Relaxed point defects in MgRh2S4 (Fd-3m)

Each is one defect in a periodic cell, named by the atoms that it adds and removes. Nearby atoms may have rearranged, and its site needn't be the most stable one. Unless it was free, the lattice is the bulk crystal's, which may come from another functional.

S in place of one Mg atom (Mg7Rh16S33, charge -2), loosely relaxed in r2SCAN+rVV10:
56
Lattice="0 0 10.0828 0 -10.0828 0 10.0828 0 0" pbc="T T T"
S 7.391 -9.953 0.125
S 0.138 -2.704 0.13
S 5.134 -7.729 0.164
S 2.368 -4.949 0.176
Mg 6.301 -3.777 1.231
S 1.597 -8.317 1.755
S 5.135 -9.915 2.349
S 7.447 -7.738 2.34
S 2.348 -2.614 2.326
S 0.175 -4.927 2.366
Rh 5.066 -7.54 2.54
Rh 10.054 -2.538 2.506
Rh 7.535 -0.035 2.507
Rh 2.556 -4.996 2.564
S 9.859 -0.216 2.614
S 4.935 -5.159 2.689
S 7.693 -2.394 2.665
S 2.801 -7.263 2.814
Mg 8.874 -6.364 3.715
Mg 3.734 -1.226 3.727
S 4.934 -7.389 4.921
S 2.696 -5.137 4.944
S 9.924 -2.37 4.862
S 7.701 -0.16 4.87
Rh 7.56 -2.529 5.033
Rh 10.073 -0.003 4.972
S 2.367 -9.904 5.129
Rh 2.555 -7.518 5.079
Rh 5.07 -5.022 5.055
S 0.175 -7.712 5.152
S 7.445 -4.909 5.17
S 5.188 -2.655 5.176
Mg 6.301 -8.848 6.301
Mg 1.22 -3.773 6.305
S 0.139 -9.949 7.374
S 5.188 -4.902 7.423
S 7.424 -2.667 7.411
S 2.348 -7.752 7.463
Rh 10.054 -7.573 7.541
Rh 7.561 -5.045 7.549
Rh 5.046 -2.533 7.546
Rh 2.517 -0.044 7.53
S 7.692 -7.413 7.684
S 9.924 -5.217 7.708
S 2.679 -2.401 7.677
S 4.876 -0.172 7.694
Mg 8.858 -1.236 8.843
Mg 3.733 -6.351 8.853
S 9.858 -7.464 9.862
S 7.701 -5.207 9.918
S 4.876 -2.385 9.906
S 2.624 -0.219 9.859
Rh 7.535 -7.571 10.043
Rh 2.516 -2.548 10.034
Rh 10.073 -5.106 10.075
Rh 4.985 -0.02 10.058

S in place of one Mg atom (Mg7Rh16S33, charge +1, atomic moments summing to 0.9 μB), loosely relaxed in r2SCAN+rVV10:
56
Lattice="0 0 10.0828 0 -10.0828 0 10.0828 0 0" pbc="T T T"
Rh 7.549 -7.567 0.019
Rh 10.074 -5.044 0.021
S 7.439 -9.935 0.148
S 5.171 -7.743 0.122
S 2.361 -4.933 0.15
S 0.167 -2.668 0.121
Mg 6.286 -3.779 1.27
S 0.765 -8.353 1.723
S 5.17 -9.96 2.339
S 2.385 -2.664 2.338
S 7.349 -7.706 2.378
S 0.13 -4.844 2.379
Rh 7.547 -10.065 2.517
Rh 4.993 -7.598 2.483
Rh 2.491 -5.041 2.518
Rh 0.023 -2.487 2.481
S 2.663 -7.359 2.721
S 4.867 -5.22 2.653
S 7.727 -2.358 2.651
S 9.869 -0.15 2.715
Mg 8.836 -6.331 3.752
Mg 3.783 -1.277 3.778
S 4.866 -7.429 4.861
S 2.659 -5.181 4.901
S 9.94 -2.355 4.859
S 7.689 -0.151 4.899
Rh 10.073 -10.062 5.038
Rh 2.49 -7.564 5.04
Rh 5.041 -5.06 5.023
Rh 7.569 -2.532 5.022
S 2.36 -9.933 5.149
S 0.13 -7.704 5.239
S 7.42 -4.91 5.174
S 5.204 -2.697 5.176
Mg 6.286 -8.811 6.304
Mg 1.235 -3.779 6.304
S 0.167 -9.962 7.414
S 2.386 -7.745 7.417
S 5.205 -4.906 7.386
S 7.416 -2.698 7.385
Rh 5.052 -2.544 7.538
Rh 0.024 -7.602 7.595
Rh 7.569 -5.062 7.552
Rh 2.534 -0.028 7.556
S 7.728 -7.432 7.726
S 9.941 -5.224 7.728
S 2.684 -2.39 7.693
S 4.897 -0.177 7.694
Mg 3.783 -6.305 8.805
Mg 8.812 -1.276 8.806
S 9.872 -7.368 9.935
S 7.689 -5.184 9.932
S 4.896 -2.388 9.905
S 2.702 -0.197 9.884
Rh 2.533 -2.525 10.054
Rh 5.031 -0.027 10.055

S in place of one Mg atom (Mg7Rh16S33, charge -1, atomic moments summing to 0.8 μB), loosely relaxed in r2SCAN+rVV10:
56
Lattice="0 0 10.0828 0 -10.0828 0 10.0828 0 0" pbc="T T T"
S 7.424 -9.942 0.136
S 5.152 -7.742 0.138
S 0.159 -2.679 0.131
S 2.367 -4.94 0.159
Mg 6.302 -3.777 1.242
S 1.267 -8.258 1.816
S 5.152 -9.94 2.336
S 2.369 -2.639 2.332
S 7.405 -7.725 2.353
S 0.158 -4.892 2.358
Rh 5.04 -7.572 2.506
Rh 2.53 -5.008 2.543
Rh 10.081 -2.52 2.502
Rh 7.548 -0.016 2.514
S 4.91 -5.188 2.667
S 7.714 -2.381 2.659
S 9.876 -0.2 2.672
S 2.739 -7.305 2.773
Mg 8.875 -6.359 3.719
Mg 3.762 -1.249 3.75
S 4.91 -7.412 4.891
S 2.686 -5.154 4.925
S 9.932 -2.375 4.867
S 7.701 -0.163 4.885
Rh 5.063 -5.044 5.035
Rh 7.568 -2.535 5.027
Rh 10.076 -0.007 5.007
S 2.368 -9.919 5.138
Rh 2.529 -7.536 5.07
S 0.157 -7.72 5.187
S 7.442 -4.916 5.162
S 5.199 -2.678 5.171
Mg 6.302 -8.836 6.301
Mg 1.238 -3.77 6.308
S 0.159 -9.948 7.4
S 2.369 -7.747 7.438
S 5.199 -4.908 7.4
S 7.429 -2.68 7.398
Rh 7.568 -5.051 7.543
Rh 5.058 -2.541 7.537
Rh 2.535 -0.037 7.541
Rh 10.081 -7.577 7.558
S 7.714 -7.419 7.697
S 9.933 -5.211 7.703
S 2.692 -2.392 7.686
S 4.893 -0.18 7.688
Mg 3.761 -6.328 8.829
Mg 8.851 -1.247 8.831
S 9.876 -7.407 9.879
S 7.7 -5.193 9.916
S 4.893 -2.39 9.898
S 2.665 -0.2 9.878
Rh 2.534 -2.537 10.042
Rh 5.021 -0.032 10.046
Rh 7.548 -7.564 10.062
Rh 10.075 -5.071 10.071

S in place of one Rh atom (Mg8Rh15S33, charge +1), relaxed in r2SCAN+rVV10:
56
Lattice="0 0 10.0828 0 -10.0828 0 10.0828 0 0" pbc="T T T"
Rh 7.557 -7.566 0.002
Rh 10.074 -5.042 0.004
Rh 2.508 -2.519 0.004
Rh 5.032 -0.001 0.002
S 7.406 -9.935 0.152
S 5.19 -7.719 0.167
S 2.36 -4.889 0.17
S 0.143 -2.674 0.158
Mg 6.318 -3.754 1.232
Mg 1.245 -8.824 1.263
S 5.19 -9.92 2.366
S 7.405 -7.719 2.368
S 0.161 -4.883 2.368
S 2.354 -2.669 2.369
Rh 5.04 -7.558 2.529
Rh 2.518 -5.035 2.529
Rh 10.073 -2.52 2.522
Rh 7.558 -0.003 2.52
S 4.883 -5.185 2.625
S 2.667 -7.411 2.676
S 7.71 -2.367 2.671
S 9.923 -0.156 2.677
Mg 8.852 -6.332 3.754
Mg 3.749 -1.229 3.755
S 4.882 -7.465 4.902
S 2.605 -5.189 4.899
S 9.906 -2.365 4.885
S 7.704 -0.168 4.891
S 5.03 -5.044 5.041
Rh 7.549 -2.529 5.037
Rh 10.074 0 5.044
Rh 2.517 -7.559 5.052
S 2.361 -9.918 5.198
S 0.16 -7.719 5.204
S 7.47 -4.897 5.189
S 5.182 -2.622 5.187
Mg 6.318 -8.854 6.333
Mg 1.214 -3.752 6.334
S 0.142 -9.929 7.412
S 2.354 -7.718 7.418
S 7.398 -2.675 7.412
S 5.183 -4.899 7.47
Rh 10.073 -7.565 7.568
Rh 7.549 -5.05 7.558
Rh 5.026 -2.526 7.561
Rh 2.507 0 7.569
S 7.71 -7.415 7.72
S 9.907 -5.202 7.721
S 2.661 -2.366 7.721
S 4.875 -0.163 7.72
Mg 8.819 -1.261 8.826
Mg 3.749 -6.331 8.857
S 9.923 -7.41 9.931
S 7.704 -5.196 9.919
S 4.876 -2.366 9.923
S 2.659 -0.15 9.937

S in place of one Rh atom (Mg8Rh15S33, charge +3), loosely relaxed in r2SCAN+rVV10:
56
Lattice="0 0 10.0828 0 -10.0828 0 10.0828 0 0" pbc="T T T"
Rh 2.515 -2.516 0
S 7.409 -9.927 0.151
S 5.199 -7.717 0.171
S 2.367 -4.883 0.175
S 0.154 -2.674 0.156
Mg 1.242 -8.832 1.246
Mg 6.347 -3.728 1.205
S 5.2 -9.907 2.362
S 7.416 -7.719 2.36
S 0.179 -4.878 2.36
S 2.359 -2.661 2.362
Rh 5.051 -7.533 2.545
Rh 10.081 -2.518 2.515
Rh 7.563 -0.004 2.512
Rh 2.549 -5.024 2.551
S 2.676 -7.407 2.672
S 4.879 -5.192 2.664
S 7.72 -2.366 2.658
S 9.925 -0.159 2.671
Mg 8.88 -6.355 3.722
Mg 3.732 -1.209 3.726
S 4.877 -7.413 4.886
S 2.655 -5.199 4.88
S 9.9 -2.362 4.875
S 7.711 -0.177 4.879
S 5.035 -5.043 5.037
Rh 7.531 -2.554 5.022
Rh 10.081 0.001 5.037
Rh 2.546 -7.529 5.054
S 2.367 -9.904 5.196
S 0.177 -7.719 5.2
S 7.429 -4.881 5.195
S 5.202 -2.666 5.187
Mg 6.347 -8.873 6.35
Mg 1.197 -3.725 6.354
S 0.154 -9.922 7.404
S 2.359 -7.718 7.418
S 5.2 -4.891 7.412
S 7.401 -2.676 7.403
Rh 7.529 -5.059 7.522
Rh 5.025 -2.549 7.528
Rh 2.515 -10.08 7.563
Rh 10.08 -7.563 7.56
S 7.719 -7.421 7.713
S 9.899 -5.203 7.716
S 2.661 -2.364 7.716
S 4.879 -0.175 7.714
Mg 8.836 -1.249 8.829
Mg 3.731 -6.353 8.87
S 9.925 -7.407 9.919
S 7.711 -5.199 9.9
S 4.879 -2.366 9.903
S 2.669 -0.154 9.924
Rh 7.563 -7.565 10.076
Rh 10.08 -5.041 10.08
Rh 5.039 0 10.08

S in place of one Rh atom (Mg8Rh15S33, charge -1), relaxed in r2SCAN+rVV10:
56
Lattice="0 0 10.0828 0 -10.0828 0 10.0828 0 0" pbc="T T T"
Rh 2.526 -2.535 0.027
Rh 5.039 0 0.001
S 7.415 -9.923 0.116
S 5.185 -7.693 0.098
S 2.377 -4.911 0.163
S 0.16 -2.678 0.166
Mg 1.232 -8.821 1.235
Mg 6.287 -3.8 1.309
S 5.221 -9.959 2.315
S 7.402 -7.712 2.338
S 0.164 -4.905 2.373
S 2.393 -2.691 2.4
Rh 7.58 -10.079 2.497
Rh 5.028 -7.632 2.476
Rh 2.535 -5.078 2.536
Rh 0.02 -2.535 2.528
S 2.653 -7.451 2.643
S 4.904 -5.278 2.679
S 7.729 -2.361 2.681
S 9.956 -0.166 2.665
Mg 8.771 -6.28 3.795
Mg 3.783 -1.142 3.777
S 4.783 -8.06 4.755
S 2.672 -5.285 4.904
S 9.968 -2.388 4.89
S 7.777 -0.107 4.854
Rh 2.495 -7.649 5.017
S 5.03 -5.023 5.019
Rh 0.001 -0.001 5.038
Rh 7.587 -2.431 5.058
S 2.31 -9.975 5.221
S 0.114 -7.697 5.184
S 7.402 -4.795 5.163
S 5.303 -2 5.329
Mg 6.292 -8.953 6.297
Mg 1.309 -3.802 6.284
S 0.123 -9.919 7.411
S 2.349 -7.721 7.394
S 5.173 -4.805 7.41
S 7.426 -2.634 7.431
Rh 10.058 -7.55 7.546
Rh 7.539 -5.007 7.534
Rh 5.05 -2.449 7.603
Rh 2.499 -0.004 7.58
S 7.682 -7.396 7.672
S 9.913 -5.179 7.699
S 2.678 -2.37 7.737
S 4.856 -0.123 7.771
Mg 3.795 -6.281 8.766
Mg 8.845 -1.262 8.84
S 9.917 -7.405 9.907
S 7.699 -5.172 9.907
Rh 7.55 -7.548 10.046
S 4.891 -2.39 9.982
S 2.663 -0.159 9.961
Rh 10.079 -5.042 10.078

S in place of one Rh atom (Mg8Rh15S33, charge +2, atomic moments summing to 0.8 μB), loosely relaxed in r2SCAN+rVV10:
56
Lattice="0 0 10.0828 0 -10.0828 0 10.0828 0 0" pbc="T T T"
Rh 7.557 -7.566 0.001
Rh 10.075 -5.042 0.003
Rh 2.508 -2.518 0.005
Rh 5.032 -0.001 0.003
S 7.405 -9.932 0.155
S 5.191 -7.719 0.172
S 2.362 -4.887 0.174
S 0.145 -2.675 0.161
Mg 6.329 -3.742 1.223
Mg 1.24 -8.829 1.258
S 5.191 -9.914 2.368
S 7.408 -7.72 2.367
S 0.165 -4.882 2.368
S 2.354 -2.666 2.369
Rh 5.045 -7.546 2.541
Rh 2.528 -5.031 2.542
Rh 10.075 -2.52 2.522
Rh 7.557 -0.003 2.52
S 4.876 -5.191 2.649
S 2.67 -7.409 2.678
S 7.712 -2.366 2.668
S 9.92 -0.158 2.678
Mg 8.861 -6.344 3.743
Mg 3.738 -1.222 3.744
S 4.876 -7.439 4.896
S 2.625 -5.197 4.89
S 9.9 -2.365 4.884
S 7.704 -0.172 4.889
S 5.032 -5.043 5.043
Rh 7.537 -2.541 5.032
Rh 10.074 -0.001 5.045
Rh 2.528 -7.545 5.056
S 2.362 -9.913 5.2
S 0.165 -7.719 5.206
S 7.442 -4.888 5.198
S 5.19 -2.646 5.193
Mg 6.328 -8.863 6.345
Mg 1.205 -3.741 6.346
S 0.145 -9.926 7.412
S 2.354 -7.718 7.421
S 5.19 -4.894 7.441
S 7.396 -2.676 7.411
Rh 7.537 -5.055 7.545
Rh 5.021 -2.539 7.548
Rh 10.074 -7.565 7.568
Rh 2.508 0.001 7.569
S 7.712 -7.419 7.72
S 9.9 -5.203 7.721
S 2.658 -2.365 7.722
S 4.874 -0.17 7.72
Mg 8.824 -1.256 8.831
Mg 3.738 -6.343 8.864
S 9.92 -7.409 9.929
S 7.704 -5.198 9.914
S 4.874 -2.366 9.916
S 2.66 -0.152 9.935

Mg in place of one S atom (Mg9Rh16S31, charge +2), loosely relaxed in r2SCAN+rVV10:
56
Lattice="0 0 10.0828 0 -10.0828 0 10.0828 0 0" pbc="T T T"
Rh 5.098 -10.043 0.005
Rh 7.601 -7.51 0.037
Rh 0.038 -4.981 0.007
Rh 2.573 -2.487 0.03
S 7.516 -9.902 0.152
S 5.214 -7.666 0.161
S 2.42 -4.874 0.158
S 0.183 -2.575 0.159
Mg 0.297 -9.766 0.281
Mg 6.339 -3.737 1.28
Mg 2.151 -7.942 2.055
S 5.211 -9.887 2.383
S 7.356 -7.663 2.391
S 0.191 -4.864 2.383
S 2.418 -2.718 2.378
Rh 7.599 -10.017 2.544
Rh 0.066 -2.482 2.543
Rh 4.961 -7.492 2.558
Rh 2.584 -5.104 2.557
S 4.901 -5.179 2.688
S 7.781 -2.303 2.664
S 10.019 -0.067 2.688
Mg 8.827 -6.262 3.79
Mg 3.826 -1.263 3.786
Rh 2.582 -7.495 4.944
S 4.899 -7.364 4.87
S 2.709 -5.178 4.873
S 9.97 -2.329 4.895
S 7.746 -0.111 4.901
Rh 5.071 -5.012 5.039
Rh 7.594 -2.49 5.023
Rh 0.039 -10.043 5.07
S 2.42 -9.893 5.177
S 0.19 -7.667 5.19
S 7.439 -4.862 5.19
S 5.224 -2.649 5.194
Mg 6.339 -8.769 6.314
Mg 1.306 -3.738 6.313
S 2.421 -7.672 7.33
S 7.38 -2.703 7.349
S 5.223 -4.857 7.402
S 0.182 -9.894 7.479
Rh 2.571 -10.02 7.562
Rh 0.072 -7.51 7.571
Rh 7.592 -5.031 7.562
Rh 5.052 -2.492 7.56
S 9.97 -5.157 7.722
S 2.694 -2.301 7.748
S 4.928 -0.118 7.719
S 7.785 -7.389 7.751
Mg 8.724 -1.367 8.686
Mg 3.826 -6.264 8.785
S 7.747 -5.152 9.941
S 4.929 -2.33 9.933
S 10.029 -7.363 9.994
S 2.707 -0.054 9.996

Mg in place of one S atom (Mg9Rh16S31, charge -2, atomic moments summing to 1.7 μB), loosely relaxed in r2SCAN+rVV10:
56
Lattice="0 0 10.0828 0 -10.0828 0 10.0828 0 0" pbc="T T T"
Rh 7.622 -7.509 0.028
Rh 0.024 -4.963 0.001
Rh 2.576 -2.466 0.008
S 5.262 -7.692 0.14
S 2.408 -4.838 0.15
S 0.189 -2.524 0.131
S 7.605 -9.901 0.15
Mg 0.311 -9.75 0.306
Mg 6.286 -3.778 1.29
Mg 2.295 -7.816 2.223
S 5.261 -9.909 2.358
S 7.545 -7.661 2.39
S 0.169 -4.807 2.365
S 2.415 -2.523 2.365
Rh 7.621 -10.022 2.543
Rh 4.983 -7.558 2.491
Rh 2.519 -5.093 2.517
Rh 0.052 -2.439 2.525
S 4.852 -5.226 2.646
S 7.749 -2.325 2.648
S 10.016 -0.039 2.674
Mg 8.917 -6.267 3.782
Mg 3.825 -1.176 3.781
S 4.851 -7.404 4.824
S 2.665 -5.2 4.85
S 9.965 -2.335 4.888
S 7.721 -0.114 4.902
Rh 2.518 -7.532 4.957
Rh 5.04 -5.039 5.012
Rh 7.58 -2.505 5.014
Rh 0.023 -10.05 5.088
S 2.407 -9.901 5.212
S 0.168 -7.685 5.244
S 7.431 -4.89 5.161
S 5.202 -2.659 5.167
Mg 6.285 -8.76 6.272
Mg 1.304 -3.768 6.283
S 5.202 -4.883 7.392
S 7.395 -2.696 7.356
S 0.19 -9.919 7.524
S 2.416 -7.685 7.522
Rh 7.581 -5.039 7.547
Rh 5.052 -2.509 7.542
Rh 2.577 -10.042 7.583
Rh 0.053 -7.526 7.611
S 7.75 -7.404 7.727
S 9.966 -5.163 7.716
S 2.691 -2.336 7.714
S 4.933 -0.126 7.704
Mg 8.764 -1.334 8.715
Mg 3.825 -6.269 8.873
S 7.722 -5.149 9.937
S 4.932 -2.346 9.925
S 10.019 -7.379 10.013
S 2.672 -0.066 9.983
Rh 5.122 -10.06 10.073

Mg in place of one S atom (Mg9Rh16S31, charge -4), relaxed in r2SCAN+rVV10:
56
Lattice="0 0 10.0828 0 -10.0828 0 10.0828 0 0" pbc="T T T"
Rh 7.633 -7.514 0.015
S 7.646 -9.901 0.15
S 5.298 -7.711 0.128
S 0.186 -2.496 0.118
S 2.398 -4.804 0.156
Mg 0.36 -9.702 0.343
Mg 6.243 -3.812 1.3
S 5.299 -9.921 2.34
S 0.159 -4.77 2.346
S 2.407 -2.304 2.347
Mg 2.462 -7.664 2.381
S 7.697 -7.668 2.382
Rh 5.028 -7.607 2.441
Rh 7.635 -10.035 2.537
Rh 2.457 -5.098 2.471
Rh 0.045 -2.418 2.512
S 4.794 -5.272 2.604
S 7.73 -2.349 2.628
S 10.01 -0.04 2.696
Mg 8.986 -6.266 3.788
Mg 3.835 -1.103 3.796
S 4.793 -7.448 4.777
S 2.621 -5.234 4.817
Rh 2.457 -7.58 4.945
S 9.955 -2.348 4.883
S 7.705 -0.117 4.905
Rh 5.007 -5.075 4.977
Rh 7.566 -2.517 4.997
Rh 0.016 -10.064 5.125
S 7.421 -4.913 5.135
S 5.183 -2.678 5.141
S 2.398 -9.892 5.248
S 0.161 -7.706 5.282
Mg 6.242 -8.751 6.237
Mg 1.308 -3.799 6.252
S 7.394 -2.704 7.345
S 5.184 -4.905 7.372
Rh 7.565 -5.053 7.531
Rh 5.048 -2.525 7.521
Rh 2.57 -10.06 7.603
S 0.185 -9.932 7.556
Rh 0.044 -7.537 7.634
S 7.728 -7.422 7.7
S 9.955 -5.166 7.702
S 2.683 -2.365 7.686
S 4.936 -0.135 7.693
S 2.402 -7.707 7.766
Mg 8.76 -1.332 8.72
Mg 3.839 -6.252 8.943
S 7.704 -5.145 9.932
S 4.937 -2.359 9.913
S 10.005 -7.353 10.011
S 2.694 -0.081 9.974
Rh 5.168 -10.073 10.062
Rh 0.016 -4.925 10.07
Rh 2.57 -2.45 10.075

Mg in place of one S atom (Mg9Rh16S31, charge +1, atomic moments summing to 0.8 μB), loosely relaxed in r2SCAN+rVV10:
56
Lattice="0 0 10.0828 0 -10.0828 0 10.0828 0 0" pbc="T T T"
Rh 5.099 -10.045 0.005
Rh 0.037 -4.982 0.008
Rh 2.58 -2.485 0.036
Rh 7.606 -7.501 0.051
S 0.184 -2.551 0.141
S 7.566 -9.9 0.151
Mg 0.24 -9.816 0.24
S 5.225 -7.67 0.152
S 2.42 -4.866 0.152
Mg 6.336 -3.736 1.284
Mg 2.132 -8.009 2.008
S 5.225 -9.897 2.38
S 7.373 -7.651 2.4
S 0.18 -4.846 2.38
S 2.426 -2.707 2.382
Rh 4.95 -7.502 2.547
Rh 0.076 -2.466 2.536
Rh 7.605 -10.001 2.55
Rh 2.573 -5.101 2.556
S 4.888 -5.189 2.679
S 7.788 -2.29 2.661
S 10.047 -0.023 2.668
Mg 8.841 -6.263 3.787
Mg 3.826 -1.25 3.785
S 4.886 -7.372 4.86
S 2.7 -5.181 4.869
S 9.974 -2.327 4.888
S 7.743 -0.107 4.9
Rh 2.57 -7.493 4.951
Rh 5.064 -5.017 5.033
Rh 7.591 -2.492 5.021
Rh 0.037 -10.042 5.07
S 2.419 -9.897 5.186
S 0.179 -7.67 5.207
S 7.435 -4.867 5.185
S 5.219 -2.652 5.19
Mg 6.335 -8.765 6.314
Mg 1.304 -3.734 6.317
S 2.426 -7.667 7.343
S 7.382 -2.705 7.348
S 5.219 -4.862 7.398
S 0.184 -9.91 7.499
Rh 2.579 -10.014 7.566
Rh 0.077 -7.516 7.585
Rh 7.59 -5.032 7.559
Rh 5.055 -2.494 7.557
S 9.974 -5.164 7.724
S 4.927 -0.115 7.72
S 7.789 -7.392 7.761
S 2.697 -2.296 7.754
Mg 8.73 -1.362 8.688
Mg 3.828 -6.265 8.798
S 7.744 -5.152 9.943
S 4.927 -2.331 9.935
S 10.051 -7.386 10.031
S 2.668 -0.03 10.019

Mg in place of one S atom (Mg9Rh16S31, charge -1, atomic moments summing to 2.5 μB), loosely relaxed in r2SCAN+rVV10:
56
Lattice="0 0 10.0828 0 -10.0828 0 10.0828 0 0" pbc="T T T"
Rh 7.622 -7.508 0.025
Rh 2.57 -2.468 0.01
S 5.258 -7.684 0.145
S 2.411 -4.839 0.149
S 0.184 -2.543 0.141
S 7.585 -9.901 0.15
Mg 0.319 -9.736 0.325
Mg 6.294 -3.772 1.291
Mg 2.273 -7.825 2.192
S 5.255 -9.904 2.365
S 7.508 -7.667 2.385
S 0.175 -4.82 2.369
S 2.412 -2.548 2.366
Rh 7.619 -10.028 2.543
Rh 4.986 -7.542 2.507
Rh 2.531 -5.108 2.512
Rh 0.053 -2.449 2.531
S 4.86 -5.216 2.654
S 7.754 -2.327 2.656
S 10.013 -0.054 2.693
Mg 8.895 -6.267 3.783
Mg 3.822 -1.193 3.781
S 4.859 -7.398 4.833
S 2.674 -5.204 4.846
Rh 2.53 -7.538 4.942
S 9.963 -2.339 4.892
S 7.727 -0.116 4.904
Rh 5.046 -5.035 5.018
Rh 7.58 -2.504 5.018
Rh 0.028 -10.052 5.089
S 2.409 -9.901 5.209
S 0.174 -7.682 5.231
S 7.431 -4.885 5.169
S 5.204 -2.659 5.175
Mg 6.294 -8.759 6.279
Mg 1.314 -3.771 6.28
S 5.205 -4.876 7.393
S 7.39 -2.697 7.356
S 0.186 -9.909 7.505
S 2.416 -7.684 7.496
Rh 5.051 -2.504 7.548
Rh 2.571 -10.039 7.58
Rh 0.057 -7.521 7.601
Rh 7.581 -5.035 7.55
S 7.758 -7.398 7.726
S 9.964 -5.16 7.712
S 2.691 -2.331 7.719
S 4.93 -0.124 7.707
Mg 8.757 -1.341 8.707
Mg 3.823 -6.269 8.855
S 7.73 -5.148 9.937
S 4.929 -2.342 9.928
S 10.022 -7.363 10.001
S 2.687 -0.059 9.987
Rh 5.122 -10.054 10.078
Rh 0.03 -4.962 10.082

Mg in place of one S atom (Mg9Rh16S31, charge -3, atomic moments summing to 0.9 μB), relaxed in r2SCAN+rVV10:
56
Lattice="0 0 10.0828 0 -10.0828 0 10.0828 0 0" pbc="T T T"
Rh 7.631 -7.515 0.018
Rh 0.018 -4.939 0.004
S 7.64 -9.903 0.146
S 5.286 -7.711 0.135
S 0.19 -2.509 0.123
S 2.403 -4.841 0.165
Mg 0.333 -9.723 0.316
Mg 6.262 -3.805 1.3
S 5.287 -9.915 2.34
Mg 2.421 -7.753 2.335
S 7.671 -7.667 2.379
S 0.145 -4.777 2.365
S 2.416 -2.483 2.353
Rh 7.633 -10.028 2.533
Rh 4.984 -7.6 2.45
Rh 2.473 -5.049 2.544
Rh 0.046 -2.426 2.516
S 4.811 -5.258 2.623
S 7.739 -2.332 2.634
S 10.027 -0.034 2.681
Mg 8.949 -6.264 3.787
Mg 3.832 -1.149 3.774
S 4.807 -7.423 4.791
S 2.643 -5.187 4.864
S 9.957 -2.331 4.884
S 7.713 -0.112 4.898
Rh 2.468 -7.506 5.003
Rh 5.026 -5.052 4.991
Rh 7.572 -2.51 5.002
Rh 0.018 -10.047 5.11
S 7.428 -4.901 5.15
S 2.404 -9.885 5.209
S 5.191 -2.666 5.154
S 0.142 -7.687 5.274
Mg 6.259 -8.751 6.241
Mg 1.282 -3.764 6.287
S 7.394 -2.701 7.347
S 5.188 -4.899 7.38
S 0.189 -9.929 7.544
Rh 7.568 -5.046 7.542
Rh 5.052 -2.521 7.534
Rh 2.574 -10.054 7.578
S 2.414 -7.695 7.58
Rh 0.044 -7.533 7.625
S 7.736 -7.414 7.714
S 9.954 -5.165 7.718
S 2.689 -2.349 7.699
S 4.938 -0.133 7.691
Mg 8.764 -1.337 8.715
Mg 3.831 -6.276 8.907
S 7.713 -5.15 9.938
S 4.939 -2.359 9.92
S 10.019 -7.362 10.013
S 2.684 -0.088 9.964
Rh 5.157 -10.071 10.061
Rh 2.574 -2.474 10.076

Mg in place of one Rh atom (Mg9Rh15S32, charge -1), relaxed in r2SCAN+rVV10:
56
Lattice="0 0 10.0828 0 -10.0828 0 10.0828 0 0" pbc="T T T"
S 7.414 -9.936 0.141
S 5.194 -7.725 0.141
S 2.362 -4.889 0.142
S 0.145 -2.672 0.148
Mg 6.286 -3.788 1.234
Mg 1.255 -8.817 1.261
S 5.193 -9.936 2.354
S 7.408 -7.715 2.364
S 0.146 -4.884 2.355
S 2.367 -2.673 2.368
Rh 5.039 -7.578 2.499
S 4.878 -5.203 2.539
Rh 2.502 -5.045 2.499
Rh 10.081 -2.519 2.517
Rh 7.561 -0.002 2.516
S 2.667 -7.416 2.663
S 7.712 -2.371 2.67
S 9.932 -0.151 2.668
Mg 8.849 -6.294 3.784
Mg 3.792 -1.237 3.786
S 4.877 -7.541 4.875
S 2.532 -5.198 4.879
S 9.932 -2.358 4.881
S 7.717 -0.146 4.886
Rh 2.5 -7.576 5.034
Mg 5.036 -5.043 5.038
Rh 7.576 -2.506 5.042
Rh 10.081 -0.001 5.037
S 2.361 -9.935 5.189
S 0.145 -7.725 5.194
S 7.545 -4.884 5.196
S 5.2 -2.544 5.2
Mg 6.287 -8.845 6.29
Mg 1.228 -3.787 6.292
S 0.146 -9.929 7.407
S 2.367 -7.712 7.406
S 7.413 -2.665 7.414
S 5.2 -4.88 7.536
Rh 10.082 -7.56 7.558
Rh 7.576 -5.037 7.574
Rh 5.042 -2.505 7.575
Rh 2.516 0.001 7.56
S 7.712 -7.409 7.707
S 9.932 -5.196 7.722
S 2.672 -2.369 7.71
S 4.884 -0.147 7.721
Mg 3.792 -6.294 8.842
Mg 8.824 -1.263 8.815
S 9.932 -7.411 9.927
S 7.717 -5.19 9.933
S 4.884 -2.357 9.933
S 2.664 -0.143 9.934
Rh 7.561 -7.561 10.076
Rh 10.082 -5.043 10.08
Rh 2.515 -2.517 10.081
Rh 5.04 0 10.079
